Relaxed structures from a DFT study of these cases:
- Hf on Zn's site near the interface of amorphous Al2O3 on amorphous InGaZn4O7
- Hf on Zn's site with added H near the interface of amorphous Al2O3 on amorphous InGaZn4O7

They can include metastable forms and reference structures, such as a clean host or a free molecule. Learned potentials proposed many of the starting structures, and made any amorphous part.

A periodic cell (Al52Ga11HHfIn11O155Zn43, charge +2, net moment 1 μB), relaxed in HSE06:
274
Lattice="11 0 0 0 11 0 0 0 25.5228" pbc="T T T"
Al 3.619 1.319 0.017
Zn 3.583 4.319 0.068
Zn 2.4 6.831 0.138
Zn 0.557 1.319 0.153
O 5.516 3.846 0.151
O 8.579 7.769 0.188
Al 10.68 4.585 0.31
Zn 5.09 8.648 0.347
Zn 10.546 7.896 0.436
Ga 6.652 0.484 0.466
In 7.568 5.846 0.647
O 7.006 9.719 0.575
O 3.189 8.776 0.724
Zn 8.631 2.28 1.364
O 2.991 5.593 1.416
O 5.981 7.225 1.409
O 3.957 1.855 1.675
O 10.441 1.543 1.811
O 7.77 3.934 2.019
O 6.875 1.342 2.074
O 10.837 4.475 2.105
O 0.79 7.626 2.137
In 7.72 8.452 2.129
In 5.735 3.171 2.232
Zn 4.448 6.531 2.353
Zn 1.323 5.747 2.487
O 8.52 6.547 2.541
Zn 2.337 8.862 2.514
Zn 10.662 10.885 2.764
Ga 3.058 0.952 3.011
O 9.499 9.345 3.011
O 1.675 10.668 3.009
Zn 0.333 2.793 3.138
O 4.864 4.853 3.26
In 8.936 4.784 3.562
Zn 10.502 7.729 3.598
O 3.76 7.922 3.599
O 6.949 9.6 3.687
Zn 6.349 0.634 3.809
O 2.178 2.426 3.801
O 4.409 10.995 3.818
O 5.53 2.501 4.358
O 1.909 5.476 4.399
Zn 5.197 9.036 4.373
In 3.413 3.904 4.564
Ga 8.642 10.011 4.65
O 10.205 3.385 4.69
O 10.289 0.153 4.784
Zn 5.78 5.691 4.75
O 9.894 6.321 4.945
O 0.913 8.435 4.937
Zn 2.57 7.303 5.038
Zn 1.119 10.399 5.008
O 7.563 4.919 5.221
O 7.692 0.484 5.373
O 6.399 7.327 5.484
Zn 4.301 0.59 5.661
In 0.331 4.908 5.707
Ga 8.174 6.782 5.831
Zn 9.436 1.603 5.888
O 8.888 8.652 5.92
O 4.617 4.656 6.044
O 2.445 0.266 6.135
In 6.45 3.239 6.142
O 5.022 9.727 6.234
O 1.699 3.639 6.684
In 10.806 8.147 6.696
O 3.272 7.647 6.805
Zn 1.522 1.711 6.892
Zn 6.577 10.846 6.862
O 5.363 1.516 7.03
Zn 5.266 7.936 7.014
O 8.272 2.572 7.235
Zn 2.994 9.63 7.324
O 0.495 6.246 7.418
O 10.755 1.373 7.54
O 8.578 6.636 7.677
O 1.049 9.362 7.753
Zn 4.564 5.105 7.937
O 6.175 4.016 8.169
Zn 2.245 6.913 8.249
Zn 9.811 2.723 8.533
Ga 1.809 3.887 8.522
O 5.57 6.766 8.527
O 6.927 10.026 8.526
Zn 4.183 1.331 8.571
Zn 7.179 5.591 8.642
Zn 0.218 10.823 8.644
In 8.466 8.71 8.673
Zn 6.969 2.356 8.771
O 2.486 2.217 8.941
Zn 10.107 5.807 8.871
O 3.856 10.427 8.91
O 2.997 5.144 9.104
O 0.127 4.059 9.333
O 9.615 10.257 9.723
O 2.511 7.724 9.94
O 5.7 1.445 9.96
O 8.431 5.238 10.041
Zn 5.63 10.364 9.976
O 8.613 2.228 10.102
O 1.223 0.043 10.334
Zn 5.539 7.421 10.32
O 10.581 6.988 10.45
O 7.592 7.865 10.494
Ga 8.652 0.481 10.72
In 2.883 9.681 10.65
In 2.193 1.753 11.044
H 7.423 9.459 11.067
Zn 3.531 5.138 11.167
Ga 1.264 7.261 11.155
O 4.822 8.972 11.21
Ga 8.349 3.746 11.275
Zn 0.411 4.415 11.391
Zn 10.866 10.073 11.4
O 7.279 10.388 11.395
Ga 5.365 2.433 11.466
O 3.703 3.222 11.533
O 6.53 3.853 11.506
Hf 8.907 6.871 11.591
O 3.558 0.366 11.817
O 4.992 6.242 11.853
O 1.229 8.86 12.044
O 0.656 2.652 12.117
O 9.672 4.904 12.066
O 1.769 5.719 12.071
O 9.648 0.358 12.288
O 9.477 8.55 12.637
O 8.44 2.608 12.915
Zn 6.306 5.289 12.861
Zn 4.761 7.938 12.95
O 5.646 1.595 13.191
Ga 10.184 2.012 13.192
Zn 8.269 9.979 13.17
Al 4.132 0.503 13.452
O 8.006 6.292 13.5
Zn 0.143 8.535 13.7
O 3.021 7.52 13.864
Zn 9.694 5.278 13.997
Al 2.062 6.034 14.071
Ga 7.106 2.426 14.168
Zn 1.576 2.65 14.217
Zn 4.314 3.21 14.152
O 0.253 6.628 14.236
O 6.283 8.284 14.16
O 0.261 1.147 14.338
O 3.188 1.626 14.301
O 2.738 4.385 14.264
O 6.195 4.077 14.386
O 4.246 9.96 14.352
O 10.495 3.626 14.459
O 7.27 10.618 14.634
O 1.276 9.593 14.875
Al 7.55 7.34 14.968
Al 2.897 8.884 14.975
Al 5.831 9.717 15.254
Al 0.391 10.975 15.567
O 7.808 1.883 15.79
O 9.071 7.826 15.769
O 9.72 10.408 15.941
Al 8.137 0.184 16.039
O 4.357 5.667 16.022
O 1.838 5.979 15.994
Al 5.904 4.764 16.111
Al 0.219 6.688 16.076
O 4.601 3.213 16.187
Al 10.769 3.729 16.171
Al 2.978 4.41 16.185
O 6.869 6.34 16.22
O 1.502 3.231 16.283
O 10.088 5.397 16.535
O 5.373 0.137 16.552
O 3.203 8.371 16.613
O 6.462 8.895 16.711
O 7.394 4.13 17.007
Al 9.732 8.94 16.955
O 0.892 0.546 17.061
Al 4.855 1.746 17.141
O 0.334 8.164 17.07
O 9.845 2.84 17.285
Al 3.533 6.475 17.427
Al 8.539 5.354 17.542
Al 1.629 1.976 17.57
Al 7.957 2.515 17.58
O 7.754 0.037 17.761
Al 6.44 7.455 17.813
O 3.295 1.5 17.948
O 3.08 4.71 17.95
Al 1.927 8.624 17.853
Al 6.109 10.237 17.997
O 6.169 2.321 18.227
O 5.051 6.527 18.431
O 7.802 6.598 18.562
O 2.425 7.165 18.63
O 9.481 9.417 18.651
O 2.22 10.025 18.829
O 1.097 2.93 18.942
O 8.782 1.901 19.142
Al 10.198 3.063 19.136
O 9.184 4.575 19.087
O 5.965 8.801 19.068
O 5.105 0.123 19.324
Al 8.96 0.136 19.267
Al 3.344 0.312 19.263
Al 2.519 4.174 19.509
Al 5.743 3.09 19.737
O 3.946 3.094 20.117
O 6.462 4.684 20.052
O 1.138 5.277 20.067
Al 5.198 5.918 20.088
O 0.731 8.4 20.121
Al 10.002 8.492 20.052
Al 8.194 5.613 20.153
O 10.675 0.245 20.253
Al 2.023 6.937 20.333
Al 1.178 10.132 20.418
O 9.341 6.984 20.462
O 3.575 5.564 20.639
Al 5.037 8.63 20.569
O 7.754 10.779 20.552
O 2.446 0.403 20.785
Al 6.115 0.336 20.88
O 10.537 3.024 20.96
O 3.305 8.319 20.96
O 5.91 2.061 21.157
O 5.849 7.15 21.194
Al 0.572 4.362 21.43
O 9.517 9.174 21.632
O 5.284 9.975 21.65
Al 10.748 1.414 21.671
Al 4.268 2.619 21.856
O 8.367 5.543 22.016
O 2.181 3.767 22.06
O 1.827 6.615 22.129
Al 9.018 7.294 22.18
Al 8.406 10.47 22.22
O 0.941 10.066 22.347
O 9.232 1.113 22.507
Al 3.285 5.328 22.512
Al 2.349 0.307 22.573
Al 2.966 8.069 22.721
O 3.957 1.137 22.771
O 4.712 4.075 22.82
O 1.068 1.603 22.935
O 6.831 0.316 22.965
O 10.783 4.819 22.964
O 7.632 7.917 23.017
Al 5.969 7.216 23.087
O 4.199 6.834 23.168
Al 8.948 4.584 23.334
O 10.417 7.489 23.268
O 7.556 3.378 23.392
Al 10.611 9.301 23.366
Al 5.063 10.549 23.372
Al 7.894 1.655 23.515
O 3.25 9.838 23.472
Al 0.783 6.355 23.628
Al 1.64 3.255 23.768
O 8.961 9.939 23.882
Al 6.044 4.208 23.997
O 2.3 5.102 24.107
O 5.76 8.87 24.075
O 6.518 5.874 24.223
O 1.9 7.88 24.166
Al 7.714 8.876 24.555
O 2.998 2.708 24.756
Al 2.106 9.552 24.984
O 5.047 0.387 25.07
O 0.385 3.157 25.088
O 9.071 4.755 25.109
O 0.29 9.542 25.076
O 8.019 1.454 25.237
O 0.37 6.147 25.42
O 2.181 0.29 25.519
